Relaxed structures from a DFT study of the aqueous equilibrium [Ti(OH)4(H2O)2] + HNO2 ⇌ [Ti(NO2)(OH)3(H2O)] + 2 H2O; ligand, in any protonation state: nitrite

They can include metastable forms and fragments. Learned potentials proposed many of the starting structures.

A dissolved species (5 H, 1 N, 6 O and 1 Ti atoms, singlet), relaxed in B3LYP-D4 in a continuum of water:
13
pbc="F F F"
Ti 0.411 -0.229 -0.255
O -1.73 -0.981 -0.248
N -2.266 0.084 -0.635
O -1.42 0.996 -0.8
O 1.504 1.22 -0.119
O -0.261 0.391 1.732
O 0.542 -0.679 -1.996
O 1.126 -1.694 0.538
H 0.281 -0.167 -2.778
H -0.894 -0.18 2.199
H -0.597 1.298 1.824
H 1.843 1.671 -0.91
H 1.462 -1.729 1.449

A dissolved species (7 H, 1 N, 7 O and 1 Ti atoms, singlet), relaxed in B3LYP-D4 in a continuum of water:
16
pbc="F F F"
Ti 0.128 -0.845 -0.205
O -0.52 0.781 -1.5
N -0.518 2.049 -1.548
O 0.109 2.635 -0.658
O 1.454 0.691 0.54
O -1.236 0.243 1.194
O 0.584 -1.897 1.22
O 1.399 -1.344 -1.419
O -1.338 -1.741 -0.836
H 1.085 1.57 0.26
H 1.567 0.715 1.504
H -1.057 1.19 1.325
H -2.171 0.188 0.936
H 0.123 -1.828 2.071
H 2.315 -1.027 -1.36
H -1.923 -1.381 -1.523

A dissolved species (5 H, 1 N, 6 O and 1 Ti atoms, singlet), relaxed in B3LYP-D4 in a continuum of water:
13
pbc="F F F"
Ti -0.481 -0.098 0.035
O 0.923 -0.455 -1.764
N 1.474 -1.466 -1.278
O 1.026 -1.736 -0.133
O -0.879 1.615 -0.443
O 1.399 0.81 0.732
O -1.698 -1.08 -0.86
O -0.971 -0.423 1.748
H -1.489 1.809 -1.173
H 1.88 0.359 1.445
H 1.33 1.742 0.997
H -1.807 -1.191 -1.818
H -0.706 0.114 2.513

A dissolved species (7 H, 1 N, 7 O and 1 Ti atoms, singlet), relaxed in B3LYP-D4 in a continuum of water:
16
pbc="F F F"
Ti 0.261 0.81 0.41
O -0.405 -1.573 0.305
N 0.154 -2.62 -0.102
O 1.285 -2.477 -0.618
O 0.905 0.388 2.107
O 1.948 0.065 -0.579
O -0.696 0.577 -1.539
O 0.529 2.424 0.262
O -1.753 0.909 1.123
H 0.838 -0.539 2.39
H 2.152 0.432 -1.455
H -1.197 -0.242 -1.688
H -2.182 0.059 1.323
H 1.816 -0.93 -0.687
H -2.388 1.411 0.584
H -1.267 1.305 -1.836

A dissolved species with 12 outer waters (29 H, 1 N, 18 O and 1 Ti atoms, singlet), relaxed in B3LYP-D4 in a continuum of water:
49
pbc="F F F"
Ti 0.015 -0.32 -0.668
O 1.357 -0.419 -2.883
N 1.971 -1.416 -2.459
O 1.645 -1.731 -1.283
O -0.718 1.329 -0.952
O 1.804 0.711 -0.196
O -1.124 -1.34 -1.599
O -0.344 -0.848 1.035
H -1.537 1.414 -1.513
H 2.5 0.207 0.304
H 1.765 1.616 0.228
H -1.479 -1.21 -2.527
H -0.187 -0.25 1.837
O -0.915 2.8 1.349
H -1.638 3.445 1.338
H -0.955 2.313 0.488
O 2.673 1.294 3.145
H 3.113 0.605 2.59
H 3.205 1.381 3.95
O 0.163 -0.194 -5.412
H 0.246 0.711 -5.749
H 0.751 -0.228 -4.629
O -2.992 1.381 -2.398
H -3.398 2.23 -2.628
H -3.611 0.941 -1.755
O -4.535 0.041 -0.637
H -5.163 0.59 -0.145
H -4.001 -0.425 0.056
O -3.087 -1.345 1.24
H -3.331 -1.107 2.148
H -2.118 -1.182 1.187
O -0.05 0.785 3.068
H -0.407 1.575 2.606
H 0.912 0.968 3.178
O 0.391 -3.433 1.6
H 0.074 -2.514 1.425
H -0.026 -3.689 2.436
O -2.156 -0.749 -3.98
H -2.505 0.091 -3.608
H -1.39 -0.493 -4.544
O 3.621 -0.528 1.336
H 3.447 -1.496 1.502
H 4.54 -0.468 1.036
O 1.833 3.038 1.129
H 2.177 2.604 1.941
H 0.869 3.144 1.291
O 3.095 -3.128 1.752
H 3.386 -3.429 2.626
H 2.113 -3.272 1.741

A dissolved species with 12 outer waters (29 H, 1 N, 18 O and 1 Ti atoms, singlet), relaxed in B3LYP-D4 in a continuum of water:
49
pbc="F F F"
Ti -0.276 -1.111 0.299
O 1.212 -2.032 -1.706
N 1.404 -3.021 -0.993
O 0.831 -2.944 0.142
O -0.37 0.561 -0.428
O 1.738 -0.563 0.902
O -1.622 -1.924 -0.619
O -0.916 -1.05 1.98
H -0.348 0.723 -1.417
H 2.171 -1.146 1.595
H 1.716 0.359 1.254
H -1.738 -1.783 -1.606
H -0.95 -0.189 2.488
O 0.305 -2.978 3.591
H 0.078 -2.823 4.52
H -0.209 -2.309 3.084
O 2.767 -2.185 2.721
H 1.931 -2.506 3.146
H 3.256 -1.731 3.424
O 3.528 0.364 -1.119
H 2.919 -0.116 -0.521
H 3.614 1.249 -0.692
O -4.483 -0.222 -2.688
H -4.533 0.717 -2.921
H -4.373 -0.238 -1.702
O -1.99 -1.325 -3.199
H -2.884 -0.915 -3.116
H -1.372 -0.562 -3.259
O -0.261 0.869 -3.067
H 0.706 0.796 -3.303
H -0.566 1.712 -3.434
O 3.55 2.818 0.21
H 4.266 2.899 0.859
H 2.741 2.654 0.743
O -1.047 1.42 3.041
H -1.438 1.606 3.907
H -1.702 1.725 2.367
O 2.357 0.565 -3.559
H 2.769 1.316 -4.012
H 2.803 0.518 -2.671
O -2.526 1.829 0.774
H -2.741 2.697 0.401
H -1.76 1.493 0.251
O -3.994 -0.465 0.005
H -3.213 -1.046 -0.12
H -3.603 0.383 0.31
O 1.142 2.075 1.371
H 0.569 1.801 0.622
H 0.542 2.036 2.143

A dissolved species with 12 outer waters (31 H, 1 N, 19 O and 1 Ti atoms, singlet), relaxed in B3LYP-D4 in a continuum of water:
52
pbc="F F F"
Ti 0.456 -0.602 -0.375
O 0.657 1.112 -1.785
N 1.588 1.901 -2.133
O 2.597 1.905 -1.42
O 1.914 0.561 0.827
O -0.909 0.888 0.449
O 0.243 -1.636 1.197
O 1.823 -1.425 -1.159
O -0.935 -1.195 -1.383
H 2.374 1.135 0.172
H 1.549 1.159 1.54
H -0.607 1.835 0.429
H -1.133 0.699 1.388
H 1.078 -1.9 1.629
H 2.796 -1.554 -0.942
H -1.831 -0.765 -1.375
O 0.901 2.101 2.79
H 0.215 1.465 3.082
H 0.419 2.743 2.236
O -0.947 0.002 3.053
H -1.684 -0.359 3.567
H -0.55 -0.752 2.555
O -3.434 -0.128 -1.473
H -3.921 -0.983 -1.612
H -3.702 0.189 -0.597
O -2.075 -3.726 -1.152
H -1.566 -2.906 -1.344
H -2.018 -3.783 -0.17
O -1.656 -3.567 1.597
H -2.394 -3.141 2.059
H -0.979 -2.853 1.487
O 4.343 -1.774 -0.46
H 4.746 -0.896 -0.659
H 4.148 -1.766 0.502
O 5.275 0.707 -1.25
H 4.448 1.205 -1.387
H 5.768 1.225 -0.596
O -1.891 1.858 -2.781
H -2.492 1.174 -2.42
H -0.997 1.563 -2.509
O -2.123 4.148 -1.303
H -2.109 3.319 -1.85
H -3.011 4.184 -0.917
O 3.113 -1.606 2.055
H 3.485 -1.467 2.938
H 2.812 -0.721 1.75
O -0.209 3.493 0.496
H -0.912 3.822 -0.126
H 0.632 3.686 0.054
O -4.47 -2.604 -1.86
H -5.167 -2.872 -1.243
H -3.658 -3.097 -1.57

A dissolved species with 12 outer waters (31 H, 1 N, 19 O and 1 Ti atoms, singlet), relaxed in B3LYP-D4 in a continuum of water:
52
pbc="F F F"
Ti 0.487 -0.579 -0.191
O -0.297 -0.327 -2.288
N -0.26 0.531 -3.215
O 0.469 1.518 -3.03
O 1.837 1.033 -0.792
O -0.809 1.129 0
O 1.065 -0.422 1.534
O 1.717 -1.774 -0.884
O -0.927 -1.69 0.024
H 1.437 1.416 -1.615
H 1.96 1.767 -0.125
H -0.68 1.76 0.753
H -1.781 0.954 -0.093
H 0.44 -0.149 2.263
H 2.63 -1.484 -1.111
H -1.72 -1.806 -0.571
O -2.721 -1.015 2.031
H -1.995 -1.324 1.44
H -3.163 -0.345 1.474
O -3.167 -2 -1.399
H -3.639 -2.569 -0.75
H -2.829 -2.574 -2.132
O 2.28 2.794 1.165
H 2.848 3.579 0.974
H 2.829 2.153 1.681
O 3.852 4.977 0.597
H 3.547 5.791 1.027
H 3.851 5.188 -0.35
O -0.693 0.404 3.416
H -0.678 1.321 3.067
H -1.495 -0.011 3.028
O 3.47 0.607 2.288
H 3.542 0.531 3.251
H 2.628 0.14 2.053
O -3.416 0.512 -0.294
H -3.418 -0.298 -0.854
H -4.021 1.139 -0.717
O -1.945 -3.489 -3.322
H -1.01 -3.56 -3
H -1.886 -3.002 -4.157
O -0.265 2.799 2.054
H 0.687 2.929 1.806
H -0.668 3.679 2.077
O 4.113 -0.431 -1.416
H 4.708 -0.474 -0.651
H 3.463 0.27 -1.189
O -4.244 -3.161 0.884
H -5.195 -3.053 1.035
H -3.819 -2.45 1.414
O 0.599 -3.801 -2.34
H 1.247 -4.075 -3.006
H 1.033 -3.06 -1.845
